Relaxed crystal structures

ZrAs2 (Pnma), relaxed in r2SCAN:
{"group": "Pnma", "cell": {"a": 6.831, "b": 3.714, "c": 9.087}, "sites": [["Zr", "4c", 0.225, 0.25, 0.1612], ["As", "4c", 0.0844, 0.25, 0.8514], ["As", "4c", 0.1179, 0.25, 0.458]]}

PaAs2 (P4/nmm), relaxed in r2SCAN:
{"group": "P4/nmm", "origin": 2, "cell": {"a": 4.007, "c": 8.165}, "sites": [["Pa", "2c", 0.25, 0.25, 0.2785], ["As", "2a", 0.75, 0.25, 0], ["As", "2c", 0.25, 0.25, 0.6385]]}

HfAs2 (Pnma), relaxed in r2SCAN:
{"group": "Pnma", "cell": {"a": 6.801, "b": 3.696, "c": 8.975}, "sites": [["Hf", "4c", 0.2262, 0.25, 0.1618], ["As", "4c", 0.0816, 0.25, 0.8522], ["As", "4c", 0.1183, 0.25, 0.4579]]}

AuAs2 (C2/c), relaxed in r2SCAN:
{"group": "C2/c", "cell": {"a": 7.294, "b": 6.533, "c": 6.556, "beta": 122.91}, "sites": [["Au", "4c", 0.25, 0.25, 0], ["As", "8f", 0.1979, 0.1185, 0.3389]]}

AuAs2 (Pa-3), relaxed in r2SCAN:
{"group": "Pa-3", "cell": {"a": 6.253}, "sites": [["Au", "4a", 0, 0, 0], ["As", "8c", 0.3875, 0.3875, 0.3875]]}
